Relaxed structures: amorphous La45Te55 oxide

A learned potential made each cell by melting and quenching, and DFT then relaxed it at 0 K.

A cell of the glass, with its volume free (La16O64Te20), relaxed in r2SCAN+rVV10:
100
Lattice="11.9881 0 0 0 11.9881 0 0 0 11.9881" pbc="T T T"
La 1.751 7.047 0.084
Te 5.801 7.773 0.145
Te 6.001 1.505 0.318
O 0.058 2.863 0.387
Te 8.222 10.747 0.372
O 7.791 0.706 0.498
O 6.108 5.887 0.472
O 9.981 4.659 0.58
O 1.114 11.422 0.589
O 4.027 7.971 0.689
Te 9.819 7.626 0.896
Te 2.676 10.332 0.859
O 1.586 5.005 1.402
La 7.674 4.193 1.503
O 2.426 1.559 1.94
O 6.129 2.278 2.047
O 1.541 8.487 2.036
O 9.744 8.961 2.203
Te 2.902 4.224 2.433
La 11.361 4.224 2.629
O 11.443 6.685 2.633
O 6.504 9.335 2.779
Te 1.368 0.533 3.093
O 9.152 3.52 3.05
O 3.717 5.771 3.083
O 11.948 1.751 3.441
Te 0.324 8.184 3.449
O 6.463 4.471 3.699
Te 6.073 6.331 3.687
Te 9.65 0.318 3.806
O 1.641 4.054 3.876
Te 5.089 9.684 3.922
La 4.805 1.935 4.047
O 7.869 6.76 4.092
O 5.095 11.541 4.132
O 8.044 11.395 4.228
La 8.623 8.969 4.324
O 10.701 10.899 4.446
O 2.342 1.066 4.626
O 1.449 7.285 4.611
O 10.828 4.505 5.065
La 8.331 3.418 5.201
O 9.655 1.454 5.302
La 2.971 5.707 5.426
O 5.293 6.576 5.384
O 4.107 3.604 5.487
O 6.127 9.337 5.474
O 6.47 1.91 5.609
La 0.728 2.596 5.734
O 10.653 8.31 5.81
La 6.847 11.564 6.4
O 1.005 4.88 6.719
O 8.797 9.99 6.657
O 8.752 5.174 6.844
Te 11.039 5.267 6.763
Te 10.697 9.902 6.797
O 2.594 2.135 7.219
O 4.602 0.292 7.291
O 0.219 0.908 7.402
La 5.07 2.854 7.432
Te 2.68 0.274 7.489
O 10.877 3.568 7.563
O 3.305 6.498 7.647
La 5.444 7.673 7.64
O 6.122 5.151 7.971
Te 1.924 8.438 7.976
O 7.582 2.86 8.158
O 6.302 9.917 8.211
O 8.292 0.089 8.331
O 3.639 9.184 8.268
O 7.804 7.209 8.404
Te 7.895 5.323 8.528
O 10.506 9.267 8.61
O 1.139 10.049 8.576
Te 11.386 1.628 8.908
La 1.908 5.031 9.007
O 3.796 3.595 9.326
La 8.246 9.435 9.271
O 2.891 0.369 9.357
Te 7.912 1.524 9.467
O 1.425 7.427 9.499
O 0.72 2.845 9.568
O 6.083 1.089 9.699
La 4.796 10.799 9.735
O 0.06 0.408 10.181
O 5.577 7.857 10.266
La 11.872 10.078 10.554
Te 4.753 4.403 10.785
O 0.178 5.336 10.814
O 3.275 5.533 11.024
O 9.522 11.026 11.043
O 6.804 10.508 11.139
Te 11.039 3.892 11.178
O 2.149 9.358 11.341
La 2 1.443 11.396
O 6.898 3.003 11.564
O 8.658 8.553 11.665
O 3.747 11.547 11.841
O 4.136 3.03 11.946
O 11.383 8.129 11.987

A cell of the glass, with its volume free (La16O64Te20), relaxed in r2SCAN+rVV10:
100
Lattice="11.764 0 0 0 11.764 0 0 0 11.764" pbc="T T T"
O 2.356 3.371 0.083
Te 11.473 0.596 0.433
Te 1.888 8.627 0.64
O 9.64 1.137 0.745
O 6.319 6.426 0.709
Te 7.007 8.715 1.041
O 7.471 10.597 1.202
O 6.951 1.537 1.277
O 3.909 1.804 1.577
O 2.8 9.977 1.59
O 0.858 1.273 1.682
La 6.243 3.736 1.652
O 4.123 4.944 1.658
O 2.082 7.15 1.864
O 5.369 8.918 1.94
O 10.753 11.005 1.976
La 5.007 11.441 2.101
O 8.638 4.548 2.284
Te 10.082 9.317 2.48
La 2.172 3.232 2.578
O 11.622 4.605 2.585
La 8.4 0.716 2.88
La 4.372 6.72 3.144
O 10.11 2.316 3.404
Te 10.004 4.171 3.495
O 9.844 7.08 3.604
O 7.062 7.723 3.604
O 11.6 8.986 3.551
Te 1.843 10.473 3.581
O 6.915 2.542 3.805
O 6.547 11.394 3.811
O 9.156 10.127 3.92
O 3.406 11.477 3.914
O 5.765 4.944 4.022
O 2.683 5.102 4.033
La 0.708 6.737 3.973
O 2.598 8.79 4.069
O 1.238 1.847 4.509
O 4.175 2.58 4.61
Te 8.291 6.734 4.608
Te 5.827 3.371 5.064
La 6.801 9.715 5.143
O 0.558 4.76 5.467
O 1.379 10.633 5.549
Te 11.684 2.353 5.756
O 2.537 6.818 5.81
O 5.297 7.863 5.85
O 8.556 8.052 5.927
La 10.783 9.935 5.852
La 2.965 0.869 6.036
Te 2.36 4.973 6.065
O 11.734 7.7 6.175
O 10.903 0.644 6.337
O 4.808 10.81 6.391
O 8.516 3.133 6.51
La 3.06 8.987 6.522
O 8.491 10.639 7.022
O 1.266 2.382 7.099
O 5.012 5.368 7.126
Te 6.052 0.308 7.372
Te 9.268 4.608 7.384
Te 5.738 7.031 7.528
O 4.618 1.544 7.616
O 1.316 5.589 7.846
Te 0.176 7.156 8.003
La 9.272 1.347 8.097
O 10.476 9.247 8.117
O 10.545 3.466 8.214
O 2.744 10.966 8.183
O 1.477 8.434 8.342
O 4.376 7.992 8.393
O 7.848 4.879 8.554
Te 8.712 9.59 8.621
O 6.973 1.518 8.714
La 5.516 3.575 8.82
O 6.118 10.82 8.793
Te 1.136 10.979 9.181
La 1.064 3.464 9.415
O 3.301 3.967 9.361
O 1.073 1.03 9.607
O 9.071 11.101 9.667
O 5.608 5.843 9.898
La 4.359 9.801 10.097
O 8.893 2.24 10.226
O 10.27 4.831 10.645
O 10.535 7.661 10.724
O 2.014 10.408 10.749
O 1.032 5.848 10.769
Te 7.231 6.064 10.838
La 7.204 0.444 11.022
O 6.435 8.953 11.023
O 5.124 2.883 11.159
O 11.395 2.491 11.323
O 7.427 4.266 11.3
La 3.464 5.498 11.263
O 3.321 7.997 11.39
O 4.913 11.715 11.437
Te 3.563 1.851 11.466
Te 9.599 3.153 11.673
Te 11.171 6.221 11.65

A cell of the glass, with its volume free (La16O62Te19), relaxed in r2SCAN+rVV10:
97
Lattice="11.803 0 0 0 11.803 0 0 0 11.803" pbc="T T T"
O 0.153 4.785 0.104
O 4.306 5.184 0.25
Te 2.209 0.485 0.566
O 0.231 9.345 0.662
La 2.457 4.048 1.011
O 7.49 5.012 1.044
O 4.135 8.176 0.966
Te 5.741 9.106 1.128
La 10.163 10.464 1.193
O 8.734 0.665 1.298
La 9.911 5.547 1.265
O 11.109 2.004 1.567
La 5.495 1.542 1.7
La 1.702 8.19 1.94
O 2.707 1.573 2.001
Te 9.024 2.363 2.065
La 5.428 5.593 2.211
O 5.322 10.524 2.332
O 4.491 3.411 2.411
O 6.44 7.932 2.43
O 2.575 10.529 2.527
O 11.742 6.404 2.567
O 2.966 6.285 2.852
O 7.356 2.239 2.983
O 11.302 11.519 3.023
O 1.667 3.987 3.268
O 9.194 6.774 3.286
O 8.738 9.951 3.291
Te 11.725 1.473 3.548
O 11.572 8.745 3.619
O 9.902 2.096 3.835
Te 7.49 11.272 3.848
O 4.826 0.555 3.965
Te 3.728 10.745 3.988
O 6.658 5.06 4.199
Te 10.83 7.107 4.232
Te 2.01 5.565 4.317
La 3.229 2.47 4.393
La 7.433 7.889 4.677
O 2.523 0.069 5.007
Te 8.291 4.542 5.011
O 3.529 4.821 5.123
O 6.534 10.164 5.051
La 10.631 10.416 5.115
O 8.519 0.088 5.319
O 11.418 0.824 5.433
O 5.245 7.333 5.47
O 9.69 8.283 5.491
O 2.405 7.412 5.659
O 1.498 2.616 6.033
O 4.851 2.636 6.072
O 7.663 3.158 6.115
O 7.922 5.908 6.246
O 10.762 3.843 6.419
La 5.758 0.73 6.492
La 5.418 4.807 6.597
Te 3.915 8.04 6.608
O 0.785 9.74 6.59
La 9.588 1.783 6.81
La 1.534 0.423 7.182
Te 0.6 3.721 7.342
Te 0.298 8.099 7.342
O 4.053 11.142 7.569
O 10.682 11.448 7.609
O 4.294 6.684 7.845
O 7.563 0.5 7.967
O 0.001 2.09 8.197
O 2.834 2.346 8.344
O 1.753 7.825 8.475
O 11.093 8.885 8.807
O 4.863 4.385 8.943
O 5.385 1.62 8.966
O 7.805 2.971 9.22
Te 9.891 10.878 9.196
O 11.482 4.351 9.32
Te 4.14 10.929 9.468
Te 4.018 2.877 9.644
O 2.3 11.378 9.593
O 9.434 0.952 9.662
Te 7.31 1.248 9.705
O 3.737 9.131 9.839
O 2.237 4.934 10.125
Te 0.58 5.794 10.334
Te 8.196 7.939 10.341
La 4.032 6.684 10.35
La 1.165 9.309 10.37
O 11.22 11.114 10.507
La 11.185 2.438 10.669
Te 7.478 4.278 11.041
O 6.509 7.423 10.968
O 9.338 6.721 11.178
O 1.648 2.046 11.419
O 9.255 3.688 11.404
O 1.819 7.195 11.488
O 8.603 9.373 11.48
O 6.56 2.714 11.606
O 3.987 0.38 11.755

A cell of the glass, with its volume free (La16O64Te20), relaxed in r2SCAN+rVV10:
100
Lattice="11.9343 0 0 0 11.9343 0 0 0 11.9343" pbc="T T T"
Te 0.985 8.463 0.074
O 6.533 7.106 0.297
Te 4.644 7.606 0.299
Te 2.553 0.744 0.677
O 6.562 0.498 0.926
O 8.354 2.891 0.93
O 3.915 2.001 1.025
O 9.166 5.613 0.998
O 2.639 8.357 1.019
O 0.414 10.013 0.996
O 5.17 9.113 1.329
O 5.829 4.524 1.593
Te 10.254 7.071 1.758
O 8.913 8.365 1.871
O 3.259 11.409 1.851
Te 8.372 1.254 2.129
O 4.679 6.846 2.628
Te 11.176 10.279 2.814
La 5.171 0.578 2.937
La 8.031 4.522 2.855
Te 4.537 4.978 2.894
O 6.916 2.216 2.98
O 11.296 8.477 3.217
La 6.847 8.872 3.157
La 3.239 9.245 3.184
O 10.188 6.017 3.338
O 7.786 11.436 3.327
O 9.372 2.401 3.421
O 1.002 10.658 3.623
O 5.032 10.444 3.844
O 7.731 6.812 3.989
Te 1.006 5.61 4.097
O 4.058 2.36 4.241
O 5.801 4.736 4.279
O 0.159 4.001 4.468
O 2.015 7.718 4.553
O 0.277 1.299 4.71
O 10.69 10.876 4.657
O 2.566 5.064 5.023
O 4.983 8.266 4.99
O 2.634 0.128 5.118
Te 9.197 6.863 5.192
O 6.322 0.529 5.251
O 7.754 9.689 5.308
Te 8.041 11.572 5.337
Te 0.541 11.546 5.381
La 10.406 2.788 5.451
Te 2.794 1.971 5.581
O 9.148 4.991 5.564
O 0.18 6.399 5.666
La 6.091 2.887 5.837
Te 1.019 8.411 6.012
La 4.882 10.755 6.323
Te 5.427 7.11 6.376
O 2.56 9.559 6.407
O 4.249 1.447 6.734
O 8.14 2.614 6.683
O 7.95 7.063 6.659
O 10.697 1.128 7.297
La 1.761 5.23 7.317
O 7.339 11.257 7.283
O 3.823 6.748 7.388
O 5.674 8.644 7.501
O 0.017 3.566 7.638
O 1.321 7.591 7.702
O 1.568 1.205 7.8
O 3.65 3.894 7.834
O 6.222 4.205 7.996
O 10.203 7.736 7.994
La 8.08 9.04 8.047
La 8.465 4.909 8.071
Te 11.903 1.892 8.525
La 8.297 1.079 8.646
O 4.276 10.962 8.613
La 3.264 8.878 8.765
Te 4.753 4.902 8.998
O 9.77 10.789 8.969
La 3.753 1.391 9.1
O 9.308 3.087 9.26
O 7.301 6.989 9.277
Te 11.216 7.152 9.429
O 2.279 5.405 9.79
O 9.991 5.743 9.853
O 6.096 1.107 9.971
O 4.585 3.559 10.311
O 1.922 2.589 10.437
O 1.602 9.192 10.434
O 7.804 10.077 10.561
O 10.645 8.374 10.734
O 4.727 8.684 10.662
O 7.583 4.817 10.79
Te 9.581 10.758 10.83
O 9.239 0.684 10.916
Te 7.962 6.669 11.024
O 3.363 0.026 11.092
La 5.671 10.972 11.104
La 9.929 3.723 11.298
Te 2.054 4.259 11.277
O 0.227 4.493 11.577
La 6.154 2.715 11.865

A cell of the glass, with its volume free (La16O62Te19), relaxed in r2SCAN+rVV10:
97
Lattice="11.9838 0 0 0 11.9838 0 0 0 11.9838" pbc="T T T"
O 10.786 6.615 0.13
La 5.804 11.168 0.104
O 3.406 4.948 0.176
Te 9.231 5.693 0.538
O 5.699 6.812 0.513
O 10.382 9.583 0.654
O 8.133 11.693 0.734
Te 1.881 11.819 0.939
O 10.28 1.065 1.298
La 0.359 8.33 1.396
O 1.987 10.035 1.361
O 1.25 6.256 1.498
O 8.54 7.128 1.63
Te 4.168 4.236 1.734
O 5.791 0.934 1.81
Te 8.512 1.111 1.998
O 11.377 3.989 2.168
O 6.479 9.675 2.283
La 8.932 9.491 2.434
O 2.673 3.437 2.516
La 6.389 6.79 2.8
Te 11.576 2.302 2.923
O 4.137 5.724 2.868
Te 4.767 0.984 3.373
O 11.019 9.182 3.439
O 4.362 11.131 3.39
O 8.628 11.833 3.406
La 1.318 5.291 3.486
O 7.462 5.043 3.644
O 9.793 2.307 3.663
O 11.066 6.51 3.831
O 1.365 7.875 3.896
O 4.81 8.319 3.945
Te 5.952 9.795 4.141
La 9.485 4.774 4.303
O 0.279 3.142 4.514
O 7.492 8.479 4.486
O 6.097 1.187 4.683
Te 11.695 8.011 4.822
Te 4.29 3.713 5.375
O 3.065 5.11 5.473
La 8.471 1.126 5.615
La 3.268 7.648 5.707
O 3.202 2.311 6.044
O 0.872 6.478 5.989
O 4.271 9.75 6.192
Te 2.779 11.009 6.158
O 10.808 0.865 6.328
O 1.699 9.473 6.304
O 8.922 3.468 6.374
O 9.488 6.186 6.353
La 0.719 2.283 6.715
O 9.062 11.041 6.902
O 5.121 3.905 7.032
La 7.632 7.84 7.001
O 11.538 4.351 7.081
Te 10.998 11.078 7.051
O 1.108 11.928 7.123
O 5.23 7.331 7.232
O 7.106 0.895 7.498
Te 1.092 5.44 7.567
Te 9.311 4.825 7.673
O 6.758 10.05 7.831
O 3.584 11.536 7.845
O 7.519 5.494 7.873
La 4.932 1.584 8.002
O 2.304 7.292 8.116
La 4.651 9.183 8.757
Te 7.591 11.444 8.752
La 5.433 5.568 8.895
O 9.178 8.205 8.875
O 11.096 11.263 8.942
O 0.116 2.054 9.029
O 0.107 6.252 8.957
O 2.916 1.812 9.207
Te 1.003 8.257 9.17
O 2.351 9.607 9.449
O 6.633 7.72 9.466
La 1.679 11.851 9.47
O 5.933 11.882 9.704
O 5.036 3.309 9.821
O 2.434 4.427 9.763
O 4.067 7.027 10.167
Te 8.181 8.106 10.456
Te 3.314 3.039 10.628
O 7.812 10.093 10.56
Te 11.324 2.327 10.712
O 10.77 4.09 10.708
O 8.283 5.884 10.915
O 1.184 7.719 10.967
La 10.076 11.193 11.269
La 0.816 5.325 11.433
O 4.859 9.251 11.364
O 0.946 2.619 11.64
O 0.494 11.637 11.618
O 3.288 11.949 11.689
Te 4.099 7.593 11.938

A cell of the glass, with its volume free (La16O64Te20), relaxed in r2SCAN+rVV10:
100
Lattice="12.0551 0 0 0 12.0551 0 0 0 12.0551" pbc="T T T"
Te 0.094 7.599 0.062
La 4.024 6.522 0.304
O 9.455 10.361 0.468
O 7.858 8.164 0.627
O 4.339 11.377 0.582
O 0.01 9.322 0.813
O 11.588 0.983 1.143
O 1.97 2.396 1.422
O 2.626 7.909 1.472
La 5.995 9.678 1.593
La 2.257 10.192 1.644
O 7.382 0.203 1.82
O 5.273 4.508 1.768
O 2.692 5.086 1.8
O 11.954 6.835 1.839
O 8.046 5.56 1.914
O 5.593 7.254 2.07
La 9.737 8.127 2.321
Te 0.645 1.702 2.505
Te 3.733 3.719 2.537
Te 8.876 11.638 2.77
O 1.372 0.054 3.048
Te 10.864 4.856 3.088
Te 6.687 6.092 3.107
O 8.041 9.987 3.088
O 4.225 10.108 3.257
O 1.021 9.285 3.44
La 1.896 6.86 3.472
O 7.787 7.503 3.697
O 0.494 4.897 3.875
O 10.314 6.406 3.954
O 3.819 4.828 4.204
O 10.394 9.498 4.316
O 2.35 2.287 4.444
O 8.571 0.322 4.481
O 10.225 3.753 4.495
Te 0.09 9.59 5.01
Te 4.273 9.82 5.126
O 3.221 8.285 5.234
O 5.909 9.01 5.196
Te 2.171 0.652 5.307
Te 6.447 1.977 5.399
O 0.444 7.83 5.487
La 10.161 1.786 5.593
La 8.148 8.872 5.623
O 0.346 0.863 5.819
O 1.946 5.751 5.861
Te 3.275 4.377 6.039
O 5.842 0.468 6.297
O 5.244 3.105 6.316
La 11.572 5.811 6.296
O 7.958 2.415 6.454
O 9.91 7.609 6.628
O 4.335 5.692 6.829
O 2.749 1.203 7.033
O 7.437 7.036 7.224
La 2.499 7.486 7.535
O 9.729 5.139 7.585
O 7.805 10.197 7.707
O 10.534 2.172 7.768
O 1.591 9.645 7.815
O 1.032 4.297 8.115
Te 9.046 6.822 8.199
Te 8.742 11.701 8.224
O 0.268 7.339 8.285
La 0.67 1.407 8.353
La 4.796 1.421 8.375
Te 11.902 9.323 8.445
La 5.724 6.039 8.682
La 8.731 3.265 8.797
O 4.388 8.116 8.848
O 7.455 0.863 8.926
O 11.897 11.435 8.983
O 5.767 3.553 9.208
O 7.931 5.442 9.319
O 2.86 2.792 9.443
O 3.144 5.7 9.674
Te 1.834 4.33 9.803
O 3.626 11.906 9.771
Te 5.389 9.31 9.948
O 6.827 8.081 9.966
O 9.179 11.191 9.982
O 11.908 9.132 10.329
O 0.146 2.183 10.547
O 10.053 4.171 10.713
O 5.477 1.466 10.868
Te 5.516 3.501 11.1
O 5.873 5.539 11.132
Te 8.552 9.245 11.24
O 9.729 1.514 11.287
La 11.466 11.372 11.33
O 6.971 10.351 11.442
Te 3.364 0.513 11.505
La 7.558 0.657 11.51
O 7.364 3.274 11.455
La 8.231 5.726 11.645
O 4.693 8.72 11.607
Te 10.951 2.856 11.761
O 1.759 11.519 11.786
O 10.265 7.318 11.971
